Relaxed structures from a DFT study of these cases:
- an O vacancy with added N near the interface of amorphous Al2O3 on amorphous InGa3Zn2O8
- an O vacancy near the interface of amorphous Al2O3 on amorphous InGa3Zn2O8

They can include metastable forms and reference structures, such as a clean host or a free molecule. Learned potentials proposed many of the starting structures, and made any amorphous part.

A periodic cell (Al52Ga30In10NO157Zn20, charge +2, net moment 1 μB), relaxed in HSE06:
270
Lattice="11 0 0 0 11 0 0 0 25.3497" pbc="T T T"
Ga 8.383 3.877 0.213
O 7.88 9.424 0.168
O 0.282 9.902 0.28
In 2.526 3.812 0.386
Zn 7.445 0.328 0.703
Zn 3.61 0.565 0.694
N 5.858 7.148 0.842
Ga 3.206 7.166 0.829
Ga 9.574 9.108 0.887
Ga 5.561 5.137 1.077
O 3.679 5.425 1.119
O 8.915 5.458 1.131
O 5.79 3.198 1.246
In 10.916 6.168 1.154
O 1.484 7.699 1.19
O 9.009 2.824 1.603
Zn 10.946 2.89 1.641
O 4.922 7.787 1.64
O 0.345 0.999 1.731
O 2.998 2.226 1.666
O 3.26 9.996 1.841
Zn 1.392 9.676 1.915
O 8.963 10.547 2.13
O 9.887 7.803 2.25
O 6.237 0.358 2.268
O 0.735 4.516 2.297
Ga 6.001 2.118 2.679
Zn 8.341 6.326 2.789
O 5.876 5.553 2.928
Ga 10.257 0.421 3.118
O 7.385 7.926 3.237
Zn 8.739 3.563 3.324
In 7.327 9.968 3.437
Ga 2.801 2.058 3.457
Ga 3.833 10.008 3.543
Ga 5.711 7.35 3.551
O 0.337 9.87 3.594
O 4.602 2.606 3.884
Ga 10.634 8.104 3.917
O 7.242 2.458 3.978
Ga 1.186 4.848 4.048
O 0.883 6.768 3.964
Zn 4.656 4.665 4.062
O 2.912 0.424 4.245
O 5.404 9.378 4.187
O 9.919 1.841 4.289
O 8.686 5.158 4.322
O 1.675 2.968 4.515
O 2.96 5.244 4.781
O 2.959 8.863 4.916
O 8.574 10.648 4.964
Zn 1.582 10.323 5.098
Ga 8.206 1.464 5.24
Zn 2.29 7.064 5.301
O 5.058 7.089 5.25
Ga 5.401 2.425 5.597
O 9.893 8.021 5.561
O 5.854 4.222 5.71
O 0.392 4.684 5.774
Zn 10.597 2.901 5.891
O 6.509 1.04 6.042
Ga 4.575 8.737 6.001
In 7.775 4.895 6.21
O 8.654 2.778 6.549
In 2.315 3.845 6.5
Zn 10.597 6.354 6.479
Zn 4.764 5.737 6.6
O 3.952 2.446 6.741
In 9.025 9.525 6.721
O 0.563 10.311 6.67
O 4.467 10.362 6.904
O 1.379 7.164 7.079
O 6.993 9.122 7.175
O 0.89 2.466 7.444
Ga 6.214 10.771 7.424
O 9.141 5.665 7.466
O 3.357 5.127 7.716
Ga 0.831 8.763 7.72
Zn 1.453 0.605 7.766
O 6.285 5.914 7.777
O 4.179 7.992 7.816
O 8.827 0.169 8.15
Ga 4.386 1.956 8.446
O 10.106 8.656 8.364
In 8.046 2.171 8.561
Ga 3.808 9.768 8.639
O 6.086 1.21 8.651
O 3.135 0.7 8.844
Zn 2.853 6.667 8.779
In 6.16 7.807 8.801
O 1.998 9.463 8.897
Ga 0.398 2.729 9.248
Ga 5.614 4.806 9.186
O 7.217 3.947 9.284
Zn 8.857 5.08 9.267
O 5.494 9.769 9.495
O 9.683 3.184 9.557
O 4.479 3.334 9.643
O 0.27 0.856 9.691
O 1.603 3.961 9.872
Ga 9.494 7.911 9.916
Ga 9.587 10.978 9.863
O 4.87 6.287 10.034
O 7.761 7.379 10.002
Zn 1.937 0.04 10.368
O 10.046 6.232 10.378
Zn 6.267 0.276 10.554
O 8.197 1.043 10.583
O 2.021 6.93 10.577
Ga 3.08 3.37 10.855
O 9.838 9.475 10.957
In 0.702 5.392 11.229
O 3.028 9.781 11.289
O 2.451 1.748 11.484
In 9.165 2.63 11.717
Zn 7.891 6.339 11.77
Ga 4.498 6.354 11.849
Ga 2.21 8.275 11.868
O 5.33 1.025 12.07
O 0 3.549 12.096
O 3.593 4.666 12.065
O 8.219 4.48 12.165
Zn 3.697 0.131 12.53
O 6.125 6.924 12.451
O 10.31 1.052 12.789
Ga 1.086 1.543 12.785
Ga 9.898 9.125 12.842
O 3.499 7.471 12.967
O 8.538 7.879 12.958
O 0.657 8.333 12.976
O 0.683 5.658 13.308
Ga 6.216 1.857 13.418
O 1.989 0.049 13.484
O 8.06 2.108 13.62
Ga 6.79 8.266 13.571
O 6.023 3.667 13.683
Zn 4.145 4.115 13.798
Al 7.849 4.105 13.85
O 6.594 10.056 13.796
Al 0.185 4.073 13.879
O 1.407 2.788 14.033
Al 0.741 7.083 14.279
O 9.75 10.038 14.433
Ga 9.473 0.95 14.574
O 9.555 4.036 14.605
O 7.529 5.619 14.812
Al 3.773 7.516 14.826
O 4.238 5.721 15.008
O 5.553 1.373 15.128
O 5.807 7.632 15.104
O 3.424 9.321 15.077
Al 2.053 10.484 15.128
O 2.13 6.83 15.274
O 10.37 7.3 15.328
Al 6.515 10.859 15.333
O 3.343 3.444 15.523
Al 5.907 5.809 15.633
Al 8.816 6.506 15.738
Al 1.536 2.521 15.811
O 0.871 4.309 15.839
O 8.109 0.39 15.915
O 10.588 1.92 15.868
Al 2.571 5.149 15.851
Al 10.001 9.011 15.938
O 2.352 0.958 16.038
O 0.736 9.661 16.028
O 8.317 8.231 16.086
Al 4.851 2.715 16.175
Al 9.879 3.579 16.379
O 5.877 4.146 16.488
O 5.795 9.821 16.536
Al 6.648 8.229 16.736
Al 4.126 9.373 16.72
O 9.077 5.205 16.947
O 8.185 2.901 16.961
O 4.114 7.66 16.997
O 6.761 6.39 17.185
Al 7.399 4.449 17.362
Al 8.08 1.24 17.468
O 2.661 5.317 17.596
O 4.412 1.965 17.667
O 2.987 10.208 17.65
O 1.657 2.586 17.754
Al 1.23 9.638 17.757
Al 2.79 1.039 17.901
Al 2.957 6.986 18.136
O 10.294 9.139 18.097
O 10.447 3.495 18.186
O 1.503 7.976 18.242
O 6.649 0.666 18.333
Al 1.315 4.345 18.355
O 9.476 0.84 18.478
Al 0.043 1.822 18.515
O 6.948 8.557 18.462
O 1.015 0.229 18.57
O 0.253 5.742 18.651
Al 9.579 5.077 18.941
Al 7.365 6.856 18.922
Al 10.858 7.461 18.95
O 7.609 4.802 19.09
O 9.11 6.883 19.067
Al 5.237 1.597 19.215
Al 6.491 10.107 19.335
Al 9.562 10.268 19.328
O 3.505 0.966 19.669
O 4.861 9.387 19.677
O 3.599 6.802 19.753
O 2.052 4.242 20.066
O 6.102 6.483 20.12
O 0.602 1.92 20.227
O 6.031 2.962 20.163
O 8.057 10.08 20.212
Al 1.105 0.174 20.457
Al 6.277 4.742 20.535
O 5.827 0.503 20.624
Al 5.027 7.86 20.628
O 2.23 9.768 20.61
O 9.868 4.711 20.67
O 0.264 7.539 20.677
Al 3.902 10.515 20.667
Al 3.063 5.524 20.82
O 10.547 10.363 20.752
Al 1.439 3.038 21.23
Al 6.674 1.854 21.477
O 4.494 4.694 21.5
Al 0.144 5.838 21.482
Al 1.817 8.165 21.508
O 6.321 8.592 21.718
O 1.885 6.272 21.887
O 3.696 8.149 21.874
Al 7.694 9.595 21.873
O 8.34 2.376 21.985
Al 8.976 4.237 22.149
O 7.275 4.904 22.072
O 1.103 0.436 22.264
O 2.799 2.45 22.264
O 0.534 3.988 22.366
O 4.019 10.938 22.491
Al 10.716 10.218 22.555
Al 4.238 3.385 22.664
O 9.194 9.085 22.69
O 9.912 6.021 22.757
O 7.219 0.118 22.859
O 5.707 2.417 22.864
Al 2.576 0.821 23.038
O 0.892 8.867 23.004
Al 8.54 1.382 23.465
Al 6.676 5.769 23.502
Al 9.381 7.49 23.474
Al 4.304 8.023 23.475
Al 5.489 10.89 23.514
O 5.184 6.571 23.778
O 10.048 0.501 23.875
O 9.362 3.768 23.944
Al 0.127 3.987 24.033
O 7.734 7.11 24.01
O 5.43 9.24 24.2
O 4.134 3.495 24.426
O 2.904 8.03 24.573
O 2.178 0.521 24.702
Al 1.088 8.441 24.729
Al 5.782 2.623 24.779
O 6.701 4.544 24.845
O 7.594 1.935 24.878
O 10.36 7.718 24.944
Al 6.726 8.263 24.896
O 5.211 0.878 24.959
O 1.018 5.161 24.991
O 0.625 2.612 25.054
Al 0.457 0.761 25.207

A periodic cell (Al52Ga30In10NO157Zn20, charge +2, net moment 1 μB), relaxed in HSE06:
270
Lattice="11 0 0 0 11 0 0 0 25.3497" pbc="T T T"
N 5.681 6.818 0.054
Ga 8.37 3.829 0.209
O 7.934 9.454 0.152
O 0.244 9.921 0.261
In 2.457 3.878 0.397
Zn 3.586 0.707 0.665
Zn 7.629 0.4 0.774
Ga 9.592 9.09 0.93
Ga 5.412 5.054 1.046
O 8.838 5.43 1.121
O 5.768 3.183 1.216
O 3.579 5.472 1.167
In 10.838 6.139 1.174
Ga 3.085 7.279 1.18
O 1.308 7.684 1.218
O 8.978 2.791 1.615
O 2.942 2.314 1.67
Zn 10.93 2.849 1.712
O 3.199 10.145 1.688
O 0.302 0.95 1.77
Zn 1.347 10.095 1.923
O 8.953 10.539 2.146
O 6.279 0.378 2.186
O 0.678 4.505 2.325
O 9.781 7.779 2.307
O 4.052 7.912 2.592
Ga 5.992 2.095 2.661
O 5.857 5.548 2.797
Zn 8.218 6.413 2.753
O 7.103 8 2.842
Ga 10.186 0.392 3.226
Zn 8.677 3.654 3.286
Ga 3.803 9.739 3.369
In 7.246 9.97 3.438
Ga 2.81 1.996 3.459
Ga 5.54 7.31 3.456
O 0.314 9.875 3.621
O 4.605 2.58 3.869
Ga 10.669 8.1 3.901
O 7.234 2.482 3.953
Zn 4.674 4.646 4.014
O 0.898 6.756 3.987
O 2.873 0.301 4.068
Ga 1.226 4.844 4.054
O 9.933 1.896 4.299
O 8.602 5.25 4.279
O 5.389 9.661 4.328
O 1.74 2.974 4.529
O 3.011 5.27 4.788
O 8.606 10.693 4.895
O 2.968 8.863 5.013
Zn 1.633 10.331 5.111
Ga 8.223 1.522 5.22
Zn 2.316 7.085 5.301
O 5.248 7.186 5.267
O 9.894 8.037 5.543
Ga 5.419 2.448 5.581
O 5.842 4.255 5.657
O 0.431 4.696 5.78
Zn 10.604 2.937 5.916
Ga 4.641 8.844 5.954
O 6.566 1.11 6.079
In 7.75 4.973 6.193
O 8.659 2.845 6.529
In 2.36 3.857 6.508
Zn 4.771 5.833 6.537
Zn 10.62 6.372 6.464
O 3.98 2.441 6.739
In 9.077 9.575 6.689
O 0.581 10.323 6.672
O 4.503 10.419 6.97
O 1.392 7.16 7.108
O 7.056 9.174 7.198
O 0.911 2.481 7.446
O 9.15 5.7 7.443
Ga 6.26 10.81 7.412
O 3.44 5.136 7.714
O 6.298 5.93 7.744
Ga 0.86 8.776 7.725
Zn 1.478 0.621 7.761
O 4.22 8.019 7.798
O 8.864 0.223 8.113
Ga 4.405 1.939 8.444
O 10.127 8.714 8.371
In 8.042 2.203 8.525
O 6.105 1.205 8.68
Zn 2.892 6.702 8.743
Ga 3.84 9.771 8.652
In 6.179 7.824 8.779
O 3.13 0.724 8.874
O 2.027 9.469 8.907
Ga 5.579 4.815 9.12
Ga 0.396 2.74 9.243
Zn 8.842 5.101 9.232
O 7.2 3.967 9.264
O 9.674 3.197 9.529
O 4.487 3.328 9.635
O 5.493 9.74 9.564
O 0.276 0.871 9.701
O 1.622 3.968 9.848
Ga 9.6 10.978 9.828
Ga 9.502 7.92 9.892
O 4.875 6.294 10.01
O 7.776 7.366 9.984
O 10.06 6.241 10.348
Zn 1.933 0.051 10.374
Zn 6.278 0.258 10.563
O 8.209 1.028 10.571
O 2.05 6.95 10.565
Ga 3.093 3.373 10.84
O 9.837 9.482 10.95
In 0.732 5.42 11.171
O 3.007 9.806 11.323
O 2.458 1.777 11.526
In 9.137 2.614 11.677
Zn 7.892 6.332 11.747
Ga 4.503 6.354 11.818
Ga 2.216 8.282 11.87
O 10.99 3.544 11.993
O 5.336 1.033 12.072
O 3.587 4.675 12.055
O 8.251 4.48 12.18
O 6.129 6.907 12.444
Zn 3.696 0.159 12.533
O 10.318 1.105 12.819
Ga 1.099 1.576 12.822
Ga 9.896 9.113 12.827
O 8.539 7.867 12.949
O 3.505 7.461 12.957
O 0.661 8.326 12.979
O 0.642 5.651 13.278
Ga 6.212 1.87 13.417
O 1.991 0.088 13.509
O 8.056 2.121 13.625
Ga 6.79 8.256 13.557
O 6.02 3.679 13.681
Al 0.081 4.062 13.709
Zn 4.14 4.132 13.79
O 6.597 10.046 13.789
Al 7.849 4.096 13.854
O 1.319 2.869 14.081
Al 0.734 7.062 14.27
O 9.753 10.035 14.415
Ga 9.476 0.952 14.579
O 9.577 4.041 14.619
O 7.535 5.606 14.82
Al 3.766 7.497 14.803
O 4.245 5.715 15.021
O 5.553 1.371 15.123
O 5.805 7.624 15.095
O 3.4 9.298 15.071
Al 2.04 10.48 15.135
O 2.126 6.788 15.258
O 10.368 7.287 15.325
Al 6.518 10.856 15.319
O 3.338 3.437 15.513
Al 5.913 5.801 15.633
Al 8.814 6.498 15.748
O 8.113 0.378 15.912
O 10.583 1.907 15.891
Al 1.5 2.518 15.851
Al 2.601 5.138 15.898
Al 9.994 9.002 15.916
O 2.336 0.957 16.041
O 0.724 9.653 16.031
O 0.912 4.286 16.136
O 8.313 8.226 16.079
Al 4.844 2.707 16.17
Al 9.905 3.571 16.403
O 5.875 4.135 16.489
O 5.786 9.824 16.522
Al 6.635 8.226 16.72
Al 4.12 9.366 16.699
O 8.187 2.885 16.954
O 9.077 5.191 16.954
O 4.138 7.665 17.023
O 6.768 6.386 17.18
Al 7.401 4.428 17.356
Al 8.09 1.225 17.469
O 2.741 5.328 17.64
O 2.987 10.194 17.645
O 4.402 1.949 17.659
O 1.65 2.524 17.81
Al 1.222 9.614 17.757
Al 2.779 1.019 17.906
O 10.295 9.11 18.109
O 10.417 3.459 18.223
Al 1.289 4.346 18.229
Al 2.988 6.998 18.174
O 1.515 7.963 18.249
O 6.648 0.658 18.334
O 6.945 8.561 18.444
O 9.47 0.808 18.496
O 1.011 0.182 18.6
Al 0.041 1.798 18.558
O 0.242 5.735 18.614
Al 9.581 5.065 18.931
Al 7.363 6.862 18.91
Al 10.864 7.444 18.951
O 7.599 4.787 19.084
O 9.103 6.871 19.08
Al 5.225 1.589 19.2
Al 6.493 10.099 19.323
Al 9.56 10.233 19.343
O 3.504 0.939 19.667
O 3.578 6.838 19.818
O 4.895 9.358 19.764
O 2.026 4.241 20.048
O 5.992 2.973 20.145
O 6.094 6.481 20.107
O 8.042 10.043 20.225
O 0.593 1.866 20.266
Al 1.112 0.115 20.472
Al 6.283 4.743 20.495
O 5.819 0.51 20.623
O 9.872 4.699 20.657
O 0.281 7.503 20.682
Al 5.03 7.831 20.706
O 2.267 9.71 20.654
Al 3.913 10.517 20.681
Al 3.037 5.504 20.817
O 10.553 10.304 20.764
Al 1.425 3.035 21.207
Al 6.646 1.873 21.453
O 4.494 4.743 21.548
Al 0.139 5.811 21.483
Al 1.822 8.111 21.552
O 6.343 8.498 21.815
O 1.873 6.224 21.92
Al 7.687 9.561 21.886
O 8.32 2.357 21.953
O 7.292 4.897 22.026
O 3.721 8.042 22.011
Al 8.993 4.186 22.116
O 1.118 0.367 22.271
O 2.791 2.447 22.255
O 0.491 3.939 22.366
O 4.015 10.906 22.508
Al 10.73 10.173 22.572
Al 4.211 3.403 22.674
O 9.197 9.072 22.692
O 5.685 2.433 22.84
O 9.906 6.008 22.753
O 7.206 0.094 22.856
Al 2.571 0.821 23.039
O 0.897 8.799 23.061
Al 8.522 1.355 23.433
Al 6.806 5.698 23.497
Al 9.414 7.487 23.467
Al 5.49 10.927 23.527
Al 4.218 8.148 23.635
O 10.033 0.498 23.839
O 9.319 3.759 23.917
Al 0.078 3.966 24.034
O 7.731 7.121 23.966
O 5.22 6.585 24.091
O 5.449 9.274 24.247
O 4.122 3.585 24.432
O 2.128 0.595 24.69
Al 5.784 2.642 24.747
O 6.704 4.451 24.754
O 2.915 8.047 24.775
Al 1.067 8.413 24.83
O 5.146 0.95 24.904
O 7.599 1.913 24.855
Al 6.8 8.338 24.884
O 0.94 5.155 24.982
O 10.302 7.713 24.974
O 0.524 2.61 25.093
Al 0.404 0.776 25.174

A periodic cell (Al52Ga30In10NO157Zn20, charge +1), relaxed in HSE06:
270
Lattice="11 0 0 0 11 0 0 0 25.3497" pbc="T T T"
Ga 8.385 3.896 0.207
N 5.427 6.94 0.151
O 7.906 9.404 0.192
O 0.281 9.898 0.276
In 2.474 3.841 0.403
Zn 7.61 0.354 0.731
Zn 3.59 0.677 0.684
Ga 3.385 7.244 0.948
Ga 9.595 9.083 0.924
Ga 5.436 5.115 0.98
O 8.925 5.47 1.107
O 5.781 3.198 1.213
O 3.571 5.374 1.248
In 10.955 6.17 1.238
O 1.492 7.686 1.173
O 8.959 2.835 1.606
O 0.33 0.986 1.732
O 2.962 2.28 1.685
Zn 10.905 2.859 1.679
O 3.273 10.131 1.761
Zn 1.444 9.666 1.887
O 8.989 10.542 2.138
O 6.29 0.365 2.179
O 9.839 7.793 2.321
O 0.678 4.468 2.356
Ga 6.039 2.096 2.63
O 5.949 5.575 2.748
Zn 8.243 6.424 2.701
O 3.963 7.786 2.677
O 7.136 8.036 2.796
Ga 10.295 0.376 3.149
Zn 8.661 3.708 3.264
Ga 5.596 7.329 3.407
In 7.288 9.995 3.433
Ga 2.826 2.017 3.471
Ga 3.857 9.897 3.458
O 0.376 9.826 3.586
O 7.285 2.465 3.927
O 4.649 2.559 3.852
Zn 4.75 4.603 3.893
O 0.914 6.728 3.863
Ga 10.68 8.076 3.956
Ga 1.246 4.818 4.075
O 2.892 0.362 4.174
Zn 2.768 7.14 4.197
O 10.005 1.818 4.299
O 8.623 5.291 4.267
O 5.436 9.666 4.351
O 1.766 2.97 4.576
O 3.085 5.245 4.647
O 8.6 10.658 4.926
O 2.973 8.89 4.967
Zn 1.609 10.315 5.117
Ga 8.286 1.511 5.196
O 5.202 7.203 5.201
Ga 5.458 2.468 5.566
O 5.882 4.272 5.597
O 9.982 8.019 5.62
O 0.489 4.698 5.806
Zn 10.666 2.91 5.886
Ga 4.594 8.819 5.979
O 6.609 1.14 6.07
In 7.778 4.995 6.188
Zn 4.766 5.831 6.437
O 8.713 2.86 6.483
In 2.401 3.863 6.526
Zn 10.725 6.342 6.583
O 4.031 2.459 6.738
In 9.093 9.578 6.7
O 0.581 10.29 6.691
O 4.513 10.426 6.96
O 7.074 9.178 7.223
O 0.938 2.475 7.45
Ga 6.28 10.819 7.358
O 9.159 5.723 7.451
O 1.285 7.079 7.486
O 3.56 5.096 7.731
O 6.284 5.988 7.669
Zn 1.48 0.602 7.778
O 4.2 8.039 7.777
Ga 0.834 8.769 7.805
O 8.865 0.272 8.065
Ga 4.431 1.933 8.445
In 8.04 2.217 8.48
O 10.088 8.883 8.488
O 6.116 1.173 8.67
Zn 2.842 6.7 8.694
Ga 3.848 9.788 8.655
In 6.162 7.821 8.777
O 3.147 0.739 8.88
O 2.029 9.534 8.92
Ga 5.476 4.832 8.99
O 7.135 3.984 9.111
Ga 0.37 2.744 9.231
Zn 8.787 5.125 9.228
O 9.647 3.215 9.52
O 4.488 3.31 9.649
O 5.468 9.709 9.606
O 0.262 0.874 9.696
O 1.611 3.964 9.838
Ga 9.602 10.932 9.77
Ga 9.479 7.924 9.932
O 4.864 6.3 9.975
O 7.765 7.322 9.976
Zn 1.936 0.066 10.379
O 10.056 6.246 10.351
O 8.219 1.001 10.549
Zn 6.291 0.244 10.55
O 2.101 6.932 10.627
Ga 3.083 3.365 10.831
O 9.794 9.484 10.997
In 0.733 5.426 11.161
O 2.983 9.811 11.352
O 2.449 1.775 11.536
In 9.134 2.582 11.661
Zn 7.848 6.307 11.748
Ga 4.454 6.365 11.775
Ga 2.207 8.287 11.905
O 10.976 3.541 11.979
O 3.569 4.671 12.048
O 5.339 1.021 12.066
O 8.227 4.452 12.163
O 6.09 6.902 12.427
Zn 3.699 0.154 12.542
O 10.316 1.107 12.84
Ga 1.098 1.568 12.834
Ga 9.868 9.099 12.849
O 3.504 7.463 12.981
O 8.514 7.842 12.963
O 0.644 8.324 13.003
O 0.621 5.645 13.277
Ga 6.203 1.858 13.415
O 1.994 0.093 13.53
Ga 6.76 8.24 13.547
O 8.046 2.107 13.622
O 6.011 3.666 13.691
Al 0.061 4.053 13.69
Zn 4.137 4.143 13.779
Al 7.841 4.081 13.846
O 6.583 10.031 13.793
O 1.302 2.872 14.084
Al 0.721 7.049 14.277
O 9.738 10.027 14.432
Ga 9.468 0.948 14.586
O 9.566 4.028 14.614
O 7.528 5.596 14.812
Al 3.76 7.49 14.82
O 4.238 5.706 15.031
O 5.542 1.359 15.122
O 5.801 7.613 15.1
O 3.392 9.295 15.085
Al 2.035 10.478 15.152
O 2.115 6.775 15.262
O 10.359 7.28 15.336
Al 6.509 10.846 15.322
O 3.329 3.43 15.508
Al 5.909 5.789 15.633
Al 8.801 6.492 15.748
O 8.101 0.375 15.915
O 10.575 1.902 15.9
Al 1.484 2.514 15.855
Al 2.59 5.124 15.895
Al 9.988 8.995 15.931
O 0.714 9.655 16.044
O 2.328 0.959 16.053
O 0.897 4.278 16.146
O 8.309 8.22 16.091
Al 4.836 2.701 16.167
Al 9.901 3.572 16.405
O 5.872 4.126 16.492
O 5.78 9.814 16.526
Al 6.631 8.218 16.726
Al 4.112 9.363 16.714
O 8.182 2.879 16.956
O 9.069 5.184 16.95
O 4.121 7.657 17.014
O 6.764 6.376 17.178
Al 7.398 4.42 17.364
Al 8.083 1.221 17.473
O 2.73 5.317 17.634
O 2.972 10.196 17.648
O 4.4 1.949 17.662
O 1.641 2.524 17.818
Al 1.211 9.617 17.772
Al 2.775 1.023 17.916
O 10.287 9.11 18.119
O 10.405 3.457 18.233
Al 1.282 4.342 18.236
Al 2.97 6.987 18.161
O 1.502 7.958 18.245
O 6.644 0.651 18.333
O 9.463 0.807 18.501
O 6.936 8.549 18.451
O 0.998 0.188 18.611
Al 0.032 1.8 18.569
O 0.232 5.729 18.615
Al 7.356 6.848 18.914
Al 9.574 5.057 18.951
Al 10.854 7.436 18.955
O 7.6 4.779 19.092
O 9.096 6.864 19.08
Al 5.226 1.585 19.207
Al 6.487 10.093 19.335
Al 9.554 10.235 19.353
O 3.502 0.943 19.669
O 4.869 9.364 19.717
O 3.573 6.822 19.794
O 2.021 4.244 20.047
O 6.075 6.462 20.089
O 6.003 2.957 20.161
O 8.04 10.041 20.229
O 0.585 1.878 20.277
Al 1.098 0.127 20.486
Al 6.267 4.734 20.521
O 5.815 0.494 20.616
O 2.247 9.725 20.639
O 9.861 4.709 20.682
O 0.273 7.501 20.68
Al 5.02 7.832 20.658
Al 3.904 10.508 20.676
Al 3.032 5.508 20.817
O 10.539 10.319 20.777
Al 1.427 3.045 21.217
Al 6.66 1.841 21.471
O 4.485 4.726 21.533
Al 0.137 5.818 21.511
Al 1.817 8.126 21.542
O 6.338 8.501 21.749
O 1.879 6.246 21.917
O 3.72 8.082 21.945
Al 7.68 9.557 21.897
O 8.321 2.387 21.963
Al 8.957 4.234 22.145
O 7.257 4.933 22.062
O 1.112 0.375 22.282
O 2.79 2.443 22.256
O 0.528 3.984 22.375
O 4.019 10.916 22.497
Al 10.714 10.18 22.586
Al 4.218 3.392 22.673
O 9.184 9.07 22.713
O 7.213 0.129 22.823
O 5.686 2.417 22.844
O 9.888 6.018 22.772
Al 2.574 0.816 23.042
O 0.878 8.808 23.032
Al 8.547 1.388 23.444
Al 6.73 5.763 23.529
Al 9.383 7.488 23.515
Al 5.498 10.945 23.522
Al 4.277 8.152 23.56
O 10.038 0.493 23.865
O 9.338 3.747 23.922
Al 0.099 3.979 24.043
O 5.171 6.611 24.014
O 7.713 7.132 24.017
O 5.495 9.291 24.191
O 4.134 3.578 24.425
O 2.919 8.108 24.645
O 2.158 0.567 24.696
Al 5.792 2.64 24.762
O 6.71 4.484 24.77
Al 1.101 8.401 24.78
O 5.15 0.945 24.916
O 7.597 1.906 24.857
O 0.961 5.158 25.005
O 10.341 7.708 24.988
Al 6.719 8.266 24.988
O 0.573 2.608 25.07
Al 0.447 0.757 25.219
